Relaxed structures from a DFT study of the Σ51 (117)[1-10] symmetric tilt grain boundary in rock-salt ZrN

They can include metastable forms and reference structures, such as a clean host or a free molecule. Learned potentials proposed many of the starting structures, and made any amorphous part.

One form of the boundary (38 N and 38 Zr atoms), relaxed in r2SCAN:
76
Lattice="3.2427 0 0 1.6214 11.5788 0 0 0 26.1296" pbc="T T T"
N 1.621 8.399 0.301
Zr 3.243 9.992 0.622
N 3.243 0.015 0.905
Zr 1.621 1.62 1.191
N 3.243 3.206 1.46
Zr 1.621 4.778 1.774
N 3.243 6.349 2.25
Zr 1.621 7.964 2.539
N 3.243 9.543 2.861
Zr 1.621 11.126 3.178
N 1.621 1.167 3.456
Zr 3.243 2.811 3.754
N 1.621 4.357 4.027
Zr 3.243 5.885 4.347
N 1.621 7.363 4.926
Zr 3.243 8.985 5.103
N 1.621 10.703 5.319
Zr 1.621 0.814 5.704
N 3.243 2.235 5.808
N 3.243 8.609 7.446
Zr 1.621 10.184 7.428
Zr 3.243 3.421 7.508
Zr 1.621 7.045 7.625
N 3.243 5.552 7.95
N 3.243 2.17 9.085
Zr 1.621 0.755 9.18
N 1.621 10.689 9.558
Zr 3.243 9.028 9.758
N 1.621 7.378 9.931
Zr 3.243 5.782 10.25
N 1.621 4.324 10.809
Zr 3.243 2.77 11.121
N 1.621 1.13 11.432
Zr 1.621 11.1 11.705
N 3.243 9.506 12.013
Zr 1.621 7.9 12.279
N 3.243 6.323 12.541
Zr 1.621 4.786 13.043
N 3.243 3.179 13.366
Zr 1.621 1.587 13.686
N 1.621 11.563 13.97
Zr 3.243 9.959 14.256
N 1.621 8.373 14.524
Zr 3.243 6.8 14.839
N 1.621 5.23 15.315
Zr 3.243 3.614 15.603
N 1.621 2.035 15.926
Zr 3.243 0.453 16.243
N 3.243 10.412 16.521
Zr 1.621 8.767 16.819
N 3.243 7.222 17.092
Zr 1.621 5.693 17.412
N 3.243 4.216 17.991
Zr 1.621 2.593 18.168
N 3.243 0.876 18.384
Zr 3.243 10.765 18.768
N 1.621 9.344 18.873
Zr 3.243 1.395 20.493
N 1.621 2.97 20.511
Zr 1.621 8.158 20.573
Zr 3.243 4.534 20.69
N 1.621 6.027 21.014
N 1.621 9.409 22.15
Zr 3.243 10.824 22.245
N 3.243 0.89 22.623
Zr 1.621 2.551 22.823
N 3.243 4.201 22.996
Zr 1.621 5.797 23.315
N 3.243 7.255 23.874
Zr 1.621 8.809 24.186
N 3.243 10.448 24.496
Zr 3.243 0.479 24.77
N 1.621 2.073 25.078
Zr 3.243 3.679 25.344
N 1.621 5.256 25.605
Zr 3.243 6.793 26.108

One form of the boundary (38 N and 38 Zr atoms), relaxed in r2SCAN:
76
Lattice="3.2427 0 0 1.6214 11.5788 0 0 0 25.7561" pbc="T T T"
N 0.811 2.703 0.179
Zr 2.432 4.274 0.536
N 4.053 5.889 0.898
Zr 2.432 7.506 1.201
N 4.053 9.04 1.523
Zr 2.432 10.609 1.702
N 2.432 0.619 2.138
Zr 0.811 2.235 2.463
N 2.432 3.843 2.763
Zr 0.811 5.421 3.15
N 2.432 7.023 3.448
N 2.432 10.274 3.833
Zr 4.053 8.654 4.023
Zr 2.432 0.154 4.244
N 0.811 1.585 4.837
Zr 2.432 3.193 4.975
N 0.811 4.829 5.197
Zr 2.432 6.478 5.761
N 2.432 8.688 5.87
Zr 4.053 8.998 7.223
N 2.432 2.711 7.312
Zr 0.811 4.334 7.301
Zr 0.811 1.138 7.43
N 4.053 6.648 7.352
N 4.053 11.189 7.709
Zr 2.432 6.396 8.938
N 0.811 4.742 9.43
Zr 2.432 3.121 9.623
N 0.811 1.481 9.69
Zr 4.053 11.472 10.035
N 2.432 10.036 10.564
Zr 4.053 8.46 10.82
N 2.432 6.841 11.205
Zr 0.811 5.258 11.5
N 2.432 3.662 11.857
Zr 0.811 2.019 12.039
N 2.432 0.432 12.317
Zr 2.432 10.474 12.753
N 4.053 8.876 13.057
Zr 2.432 7.304 13.414
N 0.811 5.69 13.776
Zr 2.432 4.072 14.079
N 0.811 2.539 14.401
Zr 2.432 0.97 14.58
N 2.432 10.96 15.016
Zr 4.053 9.343 15.341
N 2.432 7.736 15.641
Zr 4.053 6.158 16.028
N 2.432 4.556 16.326
N 2.432 1.305 16.711
Zr 0.811 2.924 16.901
Zr 2.432 11.425 17.122
N 4.053 9.994 17.715
Zr 2.432 8.386 17.854
N 4.053 6.75 18.075
Zr 2.432 5.101 18.64
N 2.432 2.89 18.748
Zr 0.811 2.581 20.101
N 0.811 4.93 20.23
Zr 4.053 7.245 20.179
N 2.432 8.868 20.19
Zr 4.053 10.44 20.308
N 0.811 0.39 20.587
Zr 2.432 5.183 21.816
N 4.053 6.837 22.308
Zr 2.432 8.458 22.501
N 4.053 10.098 22.568
Zr 0.811 0.107 22.913
N 2.432 1.543 23.442
Zr 0.811 3.119 23.698
N 2.432 4.738 24.083
Zr 4.053 6.321 24.378
N 2.432 7.917 24.735
Zr 4.053 9.56 24.917
N 2.432 11.147 25.195
Zr 2.432 1.105 25.631

One form of the boundary (38 N and 38 Zr atoms), relaxed in r2SCAN:
76
Lattice="3.2427 0 0 1.6214 11.5788 0 0 0 26.8291" pbc="T T T"
N 1.621 6.541 0.22
Zr 3.243 8.115 0.601
N 1.621 9.726 0.883
Zr 3.243 11.318 1.183
N 3.243 1.328 1.451
Zr 1.621 2.92 1.725
N 3.243 4.498 2.135
Zr 1.621 6.092 2.465
N 3.243 7.641 2.858
Zr 1.621 9.238 3.142
N 3.243 10.876 3.38
Zr 3.243 0.958 3.744
N 1.621 2.511 3.97
Zr 3.243 4.068 4.272
N 1.621 5.59 4.791
Zr 3.243 7.168 5.019
N 1.621 8.713 5.554
Zr 3.243 10.348 5.576
N 3.243 0.242 5.673
Zr 3.243 0.45 7.681
N 3.243 10.457 7.862
Zr 1.621 8.823 8.031
N 3.243 7.238 8.327
Zr 1.621 5.712 8.876
N 3.243 4.163 9.101
Zr 1.621 2.635 9.48
N 3.243 0.987 9.878
Zr 3.243 10.937 10.107
N 1.621 9.321 10.317
Zr 3.243 7.769 10.678
N 1.621 6.18 11.019
Zr 3.243 4.59 11.391
N 1.621 2.992 11.736
Zr 3.243 1.422 12.018
N 3.243 11.411 12.349
Zr 1.621 9.794 12.615
N 3.243 8.204 12.901
Zr 1.621 6.618 13.28
N 3.243 5.037 13.635
Zr 1.621 3.464 14.015
N 3.243 1.853 14.297
Zr 1.621 0.261 14.598
N 1.621 10.251 14.866
Zr 3.243 8.659 15.14
N 1.621 7.08 15.55
Zr 3.243 5.487 15.88
N 1.621 3.938 16.273
Zr 3.243 2.341 16.556
N 1.621 0.703 16.795
Zr 1.621 10.621 17.158
N 3.243 9.068 17.385
Zr 1.621 7.511 17.687
N 3.243 5.988 18.206
Zr 1.621 4.411 18.434
Zr 1.621 1.231 18.991
N 3.243 2.866 18.969
N 1.621 11.337 19.087
Zr 1.621 11.129 21.096
N 1.621 1.122 21.277
Zr 3.243 2.756 21.446
N 1.621 4.341 21.741
Zr 3.243 5.867 22.29
N 1.621 7.416 22.516
Zr 3.243 8.944 22.894
N 1.621 10.591 23.293
Zr 1.621 0.642 23.522
N 3.243 2.258 23.732
Zr 1.621 3.81 24.092
N 3.243 5.399 24.434
Zr 1.621 6.989 24.805
N 3.243 8.587 25.15
Zr 1.621 10.157 25.432
N 1.621 0.168 25.763
Zr 3.243 1.785 26.03
N 1.621 3.375 26.316
Zr 3.243 4.961 26.695

One form of the boundary (76 N and 76 Zr atoms), relaxed in r2SCAN:
152
Lattice="6.4854 0 0 1.6214 11.5788 0 0 0 26.5344" pbc="T T T"
N 0.816 0.655 0.257
N 4.063 0.659 0.256
Zr 2.437 2.239 0.598
Zr 5.686 2.241 0.604
N 0.816 3.847 0.873
N 4.063 3.845 0.872
Zr 2.435 5.434 1.18
Zr 5.686 5.434 1.18
N 4.063 7.032 1.438
N 7.302 7.025 1.469
Zr 2.433 8.626 1.756
Zr 5.688 8.62 1.757
N 4.06 10.203 2.167
N 7.302 10.201 2.176
Zr 0.816 0.218 2.501
Zr 4.06 0.214 2.498
N 2.441 1.761 2.867
N 5.683 1.758 2.89
Zr 0.825 3.359 3.134
Zr 4.068 3.364 3.113
N 2.437 4.995 3.37
N 5.689 4.994 3.365
Zr 4.052 6.68 3.705
Zr 7.298 6.665 3.686
N 2.432 8.202 3.996
N 5.682 8.204 4.01
Zr 4.058 9.749 4.309
Zr 7.307 9.749 4.326
N 2.438 11.295 4.822
N 5.685 11.295 4.811
Zr 2.434 1.303 5.057
Zr 5.686 1.313 5.08
N 0.819 2.855 5.507
N 4.066 2.87 5.515
Zr 2.466 4.448 5.526
Zr 5.682 4.477 5.549
N 4.074 5.874 5.558
N 2.4 7.798 7.299
Zr 4.003 6.505 7.458
Zr 7.363 6.459 7.476
N 5.675 4.747 7.742
N 2.44 4.795 7.74
Zr 0.809 3.086 7.939
Zr 4.061 3.097 7.955
N 2.43 1.525 8.205
N 5.673 1.52 8.185
Zr 0.806 0.018 8.759
Zr 4.047 0.017 8.752
N 4.052 10.05 9.018
N 7.279 10.05 9.009
Zr 2.413 8.537 9.267
Zr 5.663 8.526 9.383
N 7.289 6.855 9.648
N 4.034 6.861 9.69
Zr 2.423 5.224 9.944
Zr 5.673 5.216 9.917
N 0.804 3.639 10.205
N 4.052 3.633 10.207
Zr 2.424 2.073 10.547
Zr 5.678 2.075 10.547
N 0.804 0.476 10.9
N 4.047 0.47 10.889
Zr 4.042 10.462 11.289
Zr 7.288 10.461 11.285
N 2.426 8.881 11.601
N 5.665 8.88 11.613
Zr 4.046 7.3 11.88
Zr 7.287 7.295 11.863
N 2.429 5.7 12.195
N 5.667 5.703 12.175
Zr 0.803 4.097 12.488
Zr 4.05 4.1 12.476
N 2.43 2.51 12.779
N 5.663 2.51 12.775
Zr 0.803 0.924 13.157
Zr 4.046 0.927 13.157
N 4.044 10.92 13.524
N 7.291 10.924 13.524
Zr 2.421 9.338 13.871
Zr 5.67 9.34 13.865
N 4.043 7.734 14.14
N 7.291 7.731 14.14
Zr 2.421 6.145 14.447
Zr 5.672 6.145 14.447
N 4.044 4.547 14.705
N 0.805 4.554 14.736
Zr 2.419 2.959 15.024
Zr 5.674 2.953 15.024
N 0.805 1.378 15.444
N 4.047 1.376 15.434
Zr 4.047 11.364 15.765
Zr 7.291 11.361 15.768
N 5.665 9.817 16.134
N 2.423 9.821 16.157
Zr 4.039 8.215 16.38
Zr 7.282 8.22 16.401
N 2.417 6.585 16.632
N 5.67 6.583 16.638
Zr 0.808 4.914 16.953
Zr 4.055 4.898 16.972
N 2.425 3.374 17.277
N 5.675 3.377 17.263
Zr 0.8 1.83 17.593
Zr 4.049 1.83 17.577
N 2.422 0.283 18.079
N 5.668 0.284 18.089
Zr 2.421 10.266 18.347
Zr 5.673 10.276 18.324
N 4.033 5.705 18.826
Zr 2.425 7.102 18.817
Zr 5.641 7.131 18.793
N 4.041 8.709 18.783
N 7.288 8.724 18.774
N 5.706 3.781 20.566
Zr 0.744 5.12 20.743
Zr 4.104 5.074 20.726
N 2.432 6.832 21.009
N 5.666 6.784 21.007
Zr 4.046 8.482 21.222
Zr 7.298 8.493 21.206
N 2.434 10.058 21.452
N 5.677 10.054 21.472
Zr 4.059 11.562 22.019
Zr 7.301 11.56 22.026
N 0.827 1.529 22.276
N 4.055 1.529 22.286
Zr 5.694 3.042 22.535
Zr 2.444 3.053 22.65
N 0.818 4.724 22.915
N 4.073 4.718 22.957
Zr 2.434 6.363 23.184
Zr 5.684 6.354 23.211
N 4.055 7.946 23.474
N 7.303 7.94 23.472
Zr 2.429 9.504 23.815
Zr 5.682 9.506 23.814
N 4.06 11.108 24.157
N 7.302 11.103 24.167
Zr 0.818 1.117 24.552
Zr 4.065 1.117 24.556
N 2.442 2.699 24.88
N 5.681 2.698 24.868
Zr 0.82 4.284 25.13
Zr 4.06 4.279 25.148
N 2.44 5.876 25.442
N 5.678 5.879 25.462
Zr 4.057 7.479 25.743
Zr 7.304 7.482 25.755
N 2.444 9.069 26.042
N 5.676 9.069 26.046
Zr 4.061 10.652 26.424
Zr 7.304 10.655 26.425

One form of the boundary (38 N and 38 Zr atoms), relaxed in r2SCAN:
76
Lattice="3.2427 0 0 1.6214 11.5788 0 0 0 26.3038" pbc="T T T"
N 1.621 6.608 0.231
Zr 3.243 8.203 0.544
N 1.621 9.79 0.865
Zr 3.243 11.385 1.102
N 3.243 1.422 1.359
Zr 1.621 3.003 1.777
N 3.243 4.574 2.087
Zr 1.621 6.17 2.458
N 3.243 7.745 2.823
Zr 1.621 9.326 3.095
N 3.243 10.924 3.334
Zr 3.243 0.956 3.594
N 1.621 2.564 3.951
Zr 3.243 4.204 4.354
N 1.621 5.723 4.751
Zr 3.243 7.259 5.041
N 1.621 8.845 5.444
Zr 3.243 10.496 5.628
N 3.243 0.489 5.8
Zr 1.621 1.907 6.043
N 3.243 10.114 7.694
Zr 1.621 8.693 7.775
N 3.243 7.072 7.986
Zr 1.621 5.538 8.551
N 3.243 4.062 8.96
Zr 1.621 2.485 9.234
N 3.243 0.884 9.523
Zr 3.243 10.904 9.645
N 1.621 9.247 10.015
Zr 3.243 7.657 10.395
N 1.621 6.058 10.682
Zr 3.243 4.502 11.136
N 1.621 2.912 11.42
Zr 3.243 1.317 11.762
N 3.243 11.295 11.979
Zr 1.621 9.711 12.277
N 3.243 8.141 12.65
Zr 1.621 6.548 12.951
N 3.243 4.971 13.383
Zr 1.621 3.376 13.696
N 3.243 1.789 14.017
Zr 1.621 0.194 14.254
N 1.621 10.156 14.511
Zr 3.243 8.575 14.929
N 1.621 7.005 15.239
Zr 3.243 5.409 15.61
N 1.621 3.834 15.975
Zr 3.243 2.253 16.247
N 1.621 0.655 16.486
Zr 1.621 10.623 16.746
N 3.243 9.015 17.103
Zr 1.621 7.374 17.506
N 3.243 5.856 17.903
Zr 1.621 4.32 18.192
N 3.243 2.733 18.596
Zr 1.621 1.083 18.78
N 1.621 11.09 18.952
Zr 3.243 9.672 19.195
N 1.621 1.465 20.846
Zr 3.243 2.886 20.927
N 1.621 4.506 21.138
Zr 3.243 6.041 21.703
N 1.621 7.517 22.112
Zr 3.243 9.093 22.385
N 1.621 10.695 22.674
Zr 1.621 0.674 22.797
N 3.243 2.332 23.167
Zr 1.621 3.922 23.547
N 3.243 5.521 23.834
Zr 1.621 7.077 24.287
N 3.243 8.666 24.572
Zr 1.621 10.262 24.914
N 1.621 0.284 25.131
Zr 3.243 1.868 25.429
N 1.621 3.437 25.802
Zr 3.243 5.031 26.103

The cleaved cell (38 N and 38 Zr atoms, net moment 0.2 μB), relaxed in r2SCAN with forces of up to 0.12 eV/Å left:
76
Lattice="3.2427 0 0 1.6214 11.5788 0 0 0 39.1296" pbc="T T F"
Zr 1.625 10.054 7.272
N 3.246 8.554 7.42
Zr 3.246 3.656 7.473
Zr 1.625 7.048 7.895
N 3.246 5.553 8.139
N 3.246 2.224 8.871
Zr 1.625 0.785 9.08
N 1.625 10.697 9.348
Zr 3.246 9.095 9.704
N 1.625 7.427 10.006
Zr 3.246 5.774 10.371
N 1.625 4.321 10.806
Zr 3.246 2.766 11.033
N 1.625 1.139 11.277
Zr 1.625 11.127 11.57
N 3.246 9.535 11.963
Zr 1.625 7.929 12.245
N 3.246 6.34 12.569
Zr 1.625 4.771 13.022
N 3.246 3.188 13.322
Zr 1.625 1.588 13.563
N 0.003 0 13.868
Zr 3.246 10 14.189
N 1.625 8.4 14.464
Zr 3.246 6.824 14.815
N 1.625 5.256 15.277
Zr 3.246 3.64 15.592
N 1.625 2.039 15.811
Zr 3.246 0.477 16.157
N 3.246 10.444 16.445
Zr 1.625 8.802 16.741
N 3.246 7.26 17.054
Zr 1.625 5.748 17.377
N 3.246 4.265 18.003
Zr 1.625 2.611 18.087
N 3.246 0.895 18.29
Zr 3.246 10.783 18.675
N 1.625 9.378 18.807
Zr 3.246 1.407 20.39
N 1.625 2.982 20.441
Zr 3.246 4.547 20.42
Zr 1.625 8.152 20.465
N 1.625 6.009 20.917
N 1.625 9.423 22.025
Zr 3.246 10.856 22.124
N 3.246 0.908 22.537
Zr 1.625 2.553 22.746
N 3.246 4.176 22.938
Zr 1.625 5.763 23.175
N 3.246 7.237 23.75
Zr 1.625 8.805 24.046
N 3.246 10.439 24.388
Zr 3.246 0.48 24.68
N 1.625 2.07 24.997
Zr 3.246 3.669 25.298
N 1.625 5.238 25.486
Zr 3.246 6.755 25.978
N 1.625 8.386 26.247
Zr 3.246 9.992 26.653
N 3.246 0.029 26.902
Zr 1.625 1.611 27.267
N 3.246 3.168 27.606
Zr 1.625 4.747 27.803
N 3.246 6.333 28.248
Zr 1.625 7.953 28.478
N 3.246 9.507 28.877
Zr 1.625 11.091 29.119
N 1.625 1.147 29.54
Zr 3.246 2.813 29.981
N 1.625 4.37 30.112
Zr 3.246 5.939 30.322
N 1.625 7.466 30.806
Zr 3.246 9.049 30.956
N 1.625 10.548 31.412
Zr 1.625 0.662 31.637
N 3.246 1.925 31.858
